Relaxed structures from a DFT study of MeOH adsorbed on bare Ru(0001)

They can include metastable forms and reference structures, such as a clean host or a free molecule. Learned potentials proposed many of the starting structures, and made any amorphous part.

A slab (CH4ORu64), relaxed in r2SCAN+rVV10 with the first 32 atoms held:
70
Lattice="10.788 0 0 -5.394 9.3427 0 0 0 23" pbc="T T F"
Ru 0 1.557 5
Ru 2.697 1.557 5
Ru 5.394 1.557 5
Ru 8.091 1.557 5
Ru -1.349 3.893 5
Ru 1.349 3.893 5
Ru 4.045 3.893 5
Ru 6.743 3.893 5
Ru -2.697 6.229 5
Ru 0 6.229 5
Ru 2.697 6.229 5
Ru 5.394 6.229 5
Ru -4.045 8.564 5
Ru -1.349 8.564 5
Ru 1.349 8.564 5
Ru 4.045 8.564 5
Ru 1.349 0.779 7.126
Ru 4.045 0.779 7.126
Ru 6.743 0.779 7.126
Ru 9.44 0.779 7.126
Ru 0 3.114 7.126
Ru 2.697 3.114 7.126
Ru 5.394 3.114 7.126
Ru 8.091 3.114 7.126
Ru -1.349 5.45 7.126
Ru 1.349 5.45 7.126
Ru 4.045 5.45 7.126
Ru 6.743 5.45 7.126
Ru -2.697 7.786 7.126
Ru 0 7.786 7.126
Ru 2.697 7.786 7.126
Ru 5.394 7.786 7.126
Ru 0.009 1.552 9.241
Ru 5.402 1.553 9.241
Ru 8.101 1.551 9.247
Ru -1.338 3.887 9.25
Ru 1.357 3.888 9.248
Ru 4.055 3.888 9.249
Ru 6.75 3.887 9.245
Ru -2.687 6.223 9.242
Ru 2.707 6.223 9.242
Ru -4.036 8.56 9.25
Ru -1.34 8.561 9.246
Ru 1.359 8.559 9.248
Ru 4.053 8.56 9.245
Ru 2.705 1.552 9.253
Ru 0.011 6.223 9.251
Ru 5.402 6.222 9.252
Ru 1.343 0.751 11.292
Ru 4.063 0.758 11.291
Ru 6.74 0.78 11.3
Ru 9.449 0.778 11.298
Ru -0.019 3.114 11.29
Ru 2.698 3.108 11.337
Ru 5.423 3.11 11.289
Ru 8.094 3.109 11.298
Ru -1.34 5.445 11.296
Ru 6.745 5.444 11.296
Ru 1.339 5.466 11.291
Ru 4.066 5.465 11.293
Ru -2.691 7.787 11.296
Ru 0.006 7.786 11.298
Ru 2.702 7.777 11.298
Ru 5.396 7.786 11.298
O 2.795 3.174 13.57
H 3.645 2.745 13.75
H 1.656 1.512 14.152
H 0.848 3.1 14.163
C 1.774 2.573 14.391
H 2.034 2.708 15.441

A slab (CH4ORu64), relaxed in r2SCAN+rVV10 with the first 32 atoms held:
70
Lattice="10.788 0 0 -5.394 9.3427 0 0 0 23" pbc="T T F"
Ru 0 1.557 5
Ru 2.697 1.557 5
Ru 5.394 1.557 5
Ru 8.091 1.557 5
Ru -1.349 3.893 5
Ru 1.349 3.893 5
Ru 4.045 3.893 5
Ru 6.743 3.893 5
Ru -2.697 6.229 5
Ru 0 6.229 5
Ru 2.697 6.229 5
Ru 5.394 6.229 5
Ru -4.045 8.564 5
Ru -1.349 8.564 5
Ru 1.349 8.564 5
Ru 4.045 8.564 5
Ru 1.349 0.779 7.126
Ru 4.045 0.779 7.126
Ru 6.743 0.779 7.126
Ru 9.44 0.779 7.126
Ru 0 3.114 7.126
Ru 2.697 3.114 7.126
Ru 5.394 3.114 7.126
Ru 8.091 3.114 7.126
Ru -1.349 5.45 7.126
Ru 1.349 5.45 7.126
Ru 4.045 5.45 7.126
Ru 6.743 5.45 7.126
Ru -2.697 7.786 7.126
Ru 0 7.786 7.126
Ru 2.697 7.786 7.126
Ru 5.394 7.786 7.126
Ru 2.706 1.552 9.249
Ru 8.102 1.551 9.25
Ru -1.338 3.887 9.246
Ru 1.358 3.886 9.24
Ru 4.055 3.887 9.245
Ru 6.753 3.887 9.242
Ru 0.01 6.224 9.247
Ru 2.705 6.224 9.246
Ru 5.404 6.225 9.249
Ru -4.037 8.558 9.248
Ru -1.34 8.559 9.242
Ru 1.358 8.558 9.247
Ru 4.055 8.558 9.241
Ru 0.01 1.551 9.253
Ru 5.401 1.551 9.251
Ru -2.688 6.226 9.251
Ru 1.348 0.772 11.337
Ru 4.072 0.781 11.292
Ru 6.747 0.773 11.298
Ru 9.42 0.778 11.291
Ru -0.003 3.132 11.29
Ru 2.714 3.135 11.289
Ru 5.395 3.11 11.296
Ru 8.101 3.111 11.296
Ru -1.34 5.448 11.299
Ru 1.353 5.437 11.3
Ru 4.047 5.448 11.297
Ru 6.748 5.45 11.296
Ru -2.684 7.761 11.291
Ru 0.001 7.786 11.298
Ru 2.706 7.786 11.298
Ru 5.389 7.758 11.291
O 1.455 0.824 13.569
H 1.548 1.771 13.748
H 10.223 0.751 14.132
H 5.743 8.564 14.168
C 0.394 0.288 14.385
H 0.636 0.448 15.437

A slab (CH4ORu64), relaxed in r2SCAN+rVV10 with the first 32 atoms held:
70
Lattice="10.788 0 0 -5.394 9.3427 0 0 0 23" pbc="T T F"
Ru 0 1.557 5
Ru 2.697 1.557 5
Ru 5.394 1.557 5
Ru 8.091 1.557 5
Ru -1.349 3.893 5
Ru 1.349 3.893 5
Ru 4.045 3.893 5
Ru 6.743 3.893 5
Ru -2.697 6.229 5
Ru 0 6.229 5
Ru 2.697 6.229 5
Ru 5.394 6.229 5
Ru -4.045 8.564 5
Ru -1.349 8.564 5
Ru 1.349 8.564 5
Ru 4.045 8.564 5
Ru 1.349 0.779 7.126
Ru 4.045 0.779 7.126
Ru 6.743 0.779 7.126
Ru 9.44 0.779 7.126
Ru 0 3.114 7.126
Ru 2.697 3.114 7.126
Ru 5.394 3.114 7.126
Ru 8.091 3.114 7.126
Ru -1.349 5.45 7.126
Ru 1.349 5.45 7.126
Ru 4.045 5.45 7.126
Ru 6.743 5.45 7.126
Ru -2.697 7.786 7.126
Ru 0 7.786 7.126
Ru 2.697 7.786 7.126
Ru 5.394 7.786 7.126
Ru 0.009 1.552 9.249
Ru 2.706 1.552 9.243
Ru 5.403 1.551 9.248
Ru 8.102 1.552 9.241
Ru 1.358 3.889 9.248
Ru 6.752 3.887 9.246
Ru -2.686 6.223 9.25
Ru 0.01 6.223 9.241
Ru 2.705 6.222 9.249
Ru 5.404 6.223 9.242
Ru -1.338 8.56 9.247
Ru 1.356 8.56 9.246
Ru 4.056 8.56 9.245
Ru -1.338 3.888 9.252
Ru 4.052 3.887 9.25
Ru -4.037 8.562 9.251
Ru 1.36 0.755 11.292
Ru 4.046 0.778 11.298
Ru 6.756 0.782 11.3
Ru 9.43 0.754 11.29
Ru 0.005 3.118 11.337
Ru 2.725 3.116 11.291
Ru 5.4 3.109 11.299
Ru 8.074 3.108 11.29
Ru 4.048 5.445 11.297
Ru 6.751 5.444 11.296
Ru -1.357 5.468 11.291
Ru 1.37 5.468 11.291
Ru -2.689 7.785 11.298
Ru 0.005 7.778 11.298
Ru 2.7 7.785 11.297
Ru 5.398 7.787 11.296
O 0.013 3.004 13.569
H -0.768 2.46 13.747
H -0.911 4.801 14.136
H 0.87 4.753 14.167
C -0.037 4.191 14.386
H -0.054 3.902 15.438

A slab (CH4ORu64), relaxed in r2SCAN+rVV10 with the first 32 atoms held:
70
Lattice="10.788 0 0 -5.394 9.3427 0 0 0 23" pbc="T T F"
Ru 0 1.557 5
Ru 2.697 1.557 5
Ru 5.394 1.557 5
Ru 8.091 1.557 5
Ru -1.349 3.893 5
Ru 1.349 3.893 5
Ru 4.045 3.893 5
Ru 6.743 3.893 5
Ru -2.697 6.229 5
Ru 0 6.229 5
Ru 2.697 6.229 5
Ru 5.394 6.229 5
Ru -4.045 8.564 5
Ru -1.349 8.564 5
Ru 1.349 8.564 5
Ru 4.045 8.564 5
Ru 1.349 0.779 7.126
Ru 4.045 0.779 7.126
Ru 6.743 0.779 7.126
Ru 9.44 0.779 7.126
Ru 0 3.114 7.126
Ru 2.697 3.114 7.126
Ru 5.394 3.114 7.126
Ru 8.091 3.114 7.126
Ru -1.349 5.45 7.126
Ru 1.349 5.45 7.126
Ru 4.045 5.45 7.126
Ru 6.743 5.45 7.126
Ru -2.697 7.786 7.126
Ru 0 7.786 7.126
Ru 2.697 7.786 7.126
Ru 5.394 7.786 7.126
Ru 2.707 1.553 9.247
Ru 5.402 1.553 9.246
Ru 8.101 1.553 9.245
Ru -1.339 3.888 9.249
Ru 1.358 3.888 9.242
Ru 4.054 3.886 9.248
Ru 6.753 3.888 9.24
Ru 0.01 6.224 9.248
Ru 5.404 6.223 9.246
Ru -4.034 8.558 9.25
Ru -1.338 8.559 9.241
Ru 1.357 8.558 9.249
Ru 4.056 8.558 9.242
Ru 0.009 1.555 9.251
Ru -2.687 6.224 9.252
Ru 2.704 6.222 9.251
Ru 1.356 0.778 11.298
Ru 4.05 0.771 11.298
Ru 6.745 0.779 11.297
Ru 9.444 0.78 11.296
Ru 0.011 3.091 11.292
Ru 2.697 3.113 11.298
Ru 5.408 3.117 11.3
Ru 8.082 3.09 11.289
Ru 4.051 5.444 11.299
Ru 6.725 5.444 11.29
Ru -1.343 5.454 11.337
Ru 1.376 5.452 11.291
Ru -2.706 7.803 11.291
Ru 0.022 7.804 11.291
Ru 2.699 7.781 11.297
Ru 5.402 7.779 11.296
O -1.329 5.343 13.568
H -2.1 4.785 13.749
H -2.282 7.123 14.135
H -0.501 7.107 14.161
C -1.397 6.53 14.384
H -1.406 6.242 15.436

A slab (CH4ORu64), relaxed in rev-vdW-DF2 with the first 32 atoms held:
70
Lattice="10.8452 0 0 -5.4226 9.3922 0 0 0 23.1219" pbc="T T F"
Ru 0 1.565 5.027
Ru 2.711 1.565 5.027
Ru 5.423 1.565 5.027
Ru 8.134 1.565 5.027
Ru -1.356 3.914 5.027
Ru 1.356 3.914 5.027
Ru 4.066 3.914 5.027
Ru 6.779 3.914 5.027
Ru -2.711 6.262 5.027
Ru 0 6.262 5.027
Ru 2.711 6.262 5.027
Ru 5.423 6.262 5.027
Ru -4.066 8.609 5.027
Ru -1.356 8.609 5.027
Ru 1.356 8.609 5.027
Ru 4.066 8.609 5.027
Ru 1.356 0.783 7.164
Ru 4.066 0.783 7.164
Ru 6.779 0.783 7.164
Ru 9.49 0.783 7.164
Ru 0 3.131 7.164
Ru 2.711 3.131 7.164
Ru 5.423 3.131 7.164
Ru 8.134 3.131 7.164
Ru -1.356 5.479 7.164
Ru 1.356 5.479 7.164
Ru 4.066 5.479 7.164
Ru 6.779 5.479 7.164
Ru -2.711 7.827 7.164
Ru 0 7.827 7.164
Ru 2.711 7.827 7.164
Ru 5.423 7.827 7.164
Ru 0.007 1.56 9.301
Ru 2.719 1.562 9.298
Ru 5.426 1.56 9.298
Ru 8.143 1.56 9.297
Ru -1.348 3.909 9.293
Ru 1.363 3.908 9.289
Ru 4.074 3.908 9.293
Ru 6.786 3.909 9.29
Ru -2.704 6.261 9.297
Ru 0.008 6.258 9.295
Ru 2.717 6.258 9.293
Ru 5.43 6.259 9.296
Ru -4.06 8.604 9.297
Ru -1.349 8.606 9.291
Ru 1.363 8.604 9.294
Ru 4.075 8.605 9.289
Ru 1.354 0.777 11.398
Ru 4.092 0.784 11.354
Ru 6.782 0.778 11.358
Ru 9.47 0.781 11.352
Ru -0.003 3.148 11.352
Ru 5.423 3.128 11.357
Ru 8.141 3.128 11.357
Ru 2.725 3.152 11.351
Ru -1.349 5.478 11.359
Ru 1.359 5.468 11.361
Ru 4.068 5.477 11.357
Ru 6.782 5.479 11.357
Ru -2.699 7.803 11.352
Ru 0 7.828 11.359
Ru 2.719 7.828 11.359
Ru 5.416 7.802 11.352
O 1.484 0.847 13.642
H 1.514 1.814 13.801
H 10.322 0.65 14.27
H -4.928 8.564 14.283
C 0.477 0.248 14.496
H 0.745 0.429 15.547

A slab (CH4ORu64), relaxed in vdW-DF2 with the first 32 atoms held:
70
Lattice="11.1785 0 0 -5.5893 9.6809 0 0 0 23.8326" pbc="T T F"
Ru 0 1.613 5.181
Ru 2.795 1.613 5.181
Ru 5.589 1.613 5.181
Ru 8.384 1.613 5.181
Ru -1.398 4.034 5.181
Ru 1.398 4.034 5.181
Ru 4.191 4.034 5.181
Ru 6.987 4.034 5.181
Ru -2.795 6.455 5.181
Ru 0 6.455 5.181
Ru 2.795 6.455 5.181
Ru 5.589 6.455 5.181
Ru -4.191 8.874 5.181
Ru -1.398 8.874 5.181
Ru 1.398 8.874 5.181
Ru 4.191 8.874 5.181
Ru 1.398 0.807 7.384
Ru 4.191 0.807 7.384
Ru 6.987 0.807 7.384
Ru 9.782 0.807 7.384
Ru 0 3.227 7.384
Ru 2.795 3.227 7.384
Ru 5.589 3.227 7.384
Ru 8.384 3.227 7.384
Ru -1.398 5.647 7.384
Ru 1.398 5.647 7.384
Ru 4.191 5.647 7.384
Ru 6.987 5.647 7.384
Ru -2.795 8.068 7.384
Ru 0 8.068 7.384
Ru 2.795 8.068 7.384
Ru 5.589 8.068 7.384
Ru 0.008 1.608 9.59
Ru 2.8 1.609 9.586
Ru 5.592 1.609 9.583
Ru 8.392 1.609 9.581
Ru -1.39 4.029 9.579
Ru 1.404 4.028 9.574
Ru 4.198 4.029 9.578
Ru 6.994 4.03 9.575
Ru -2.788 6.454 9.582
Ru 0.008 6.451 9.58
Ru 2.799 6.451 9.578
Ru 5.597 6.452 9.581
Ru -4.186 8.871 9.585
Ru -1.392 8.871 9.575
Ru 1.404 8.869 9.579
Ru 4.199 8.87 9.574
Ru 4.22 0.809 11.699
Ru 6.99 0.801 11.705
Ru 9.758 0.806 11.698
Ru -0.006 3.246 11.699
Ru 5.589 3.225 11.703
Ru 8.392 3.224 11.703
Ru 2.81 3.251 11.698
Ru -1.391 5.647 11.705
Ru 1.4 5.636 11.707
Ru 4.192 5.646 11.704
Ru 6.989 5.649 11.704
Ru -2.782 8.041 11.698
Ru 5.581 8.04 11.698
Ru -0.002 8.069 11.705
Ru 2.803 8.069 11.706
Ru 1.394 0.803 11.753
O 1.556 0.867 14.115
H 1.601 1.819 14.316
H -4.974 8.849 14.794
H 10.764 0.623 14.857
C 0.59 0.23 15.027
H 0.908 0.401 16.055

A slab (CH4ORu64), relaxed in RPBE with the first 32 atoms held:
70
Lattice="10.939 0 0 -5.4695 9.4735 0 0 0 23.322" pbc="T T F"
Ru 0 1.579 5.07
Ru 2.735 1.579 5.07
Ru 5.47 1.579 5.07
Ru 8.204 1.579 5.07
Ru -1.368 3.947 5.07
Ru 1.368 3.947 5.07
Ru 4.102 3.947 5.07
Ru 6.837 3.947 5.07
Ru -2.735 6.316 5.07
Ru 0 6.316 5.07
Ru 2.735 6.316 5.07
Ru 5.469 6.316 5.07
Ru -4.102 8.684 5.07
Ru -1.368 8.684 5.07
Ru 1.368 8.684 5.07
Ru 4.102 8.684 5.07
Ru 1.368 0.79 7.226
Ru 4.102 0.79 7.226
Ru 6.837 0.79 7.226
Ru 9.572 0.79 7.226
Ru 0 3.158 7.226
Ru 2.735 3.158 7.226
Ru 5.469 3.158 7.226
Ru 8.204 3.158 7.226
Ru -1.368 5.526 7.226
Ru 1.368 5.526 7.226
Ru 4.102 5.526 7.226
Ru 6.837 5.526 7.226
Ru -2.735 7.895 7.226
Ru 0 7.895 7.226
Ru 2.735 7.895 7.226
Ru 5.47 7.895 7.226
Ru 0.01 1.572 9.386
Ru 2.74 1.574 9.382
Ru 5.474 1.573 9.379
Ru 8.213 1.574 9.377
Ru -1.359 3.943 9.374
Ru 1.376 3.941 9.37
Ru 4.11 3.942 9.373
Ru 6.845 3.943 9.371
Ru -2.727 6.314 9.378
Ru 0.009 6.312 9.375
Ru 2.741 6.312 9.374
Ru 5.478 6.313 9.376
Ru -4.095 8.681 9.382
Ru -1.36 8.68 9.372
Ru 1.375 8.678 9.375
Ru 4.111 8.68 9.37
Ru 4.128 0.791 11.447
Ru 9.553 0.786 11.445
Ru -0.003 3.175 11.446
Ru 2.749 3.18 11.444
Ru 8.211 3.155 11.45
Ru -2.723 7.871 11.446
Ru 5.462 7.872 11.446
Ru 1.364 0.784 11.506
Ru 6.841 0.784 11.452
Ru 5.47 3.156 11.45
Ru -1.36 5.525 11.452
Ru 1.371 5.515 11.454
Ru 4.103 5.524 11.451
Ru 6.84 5.527 11.451
Ru 0 7.895 11.452
Ru 2.743 7.896 11.452
O 1.556 0.89 13.89
H 1.612 1.858 13.991
H -0.411 0.801 14.681
H -4.913 8.767 14.711
C 0.59 0.379 14.852
H 0.933 0.61 15.87
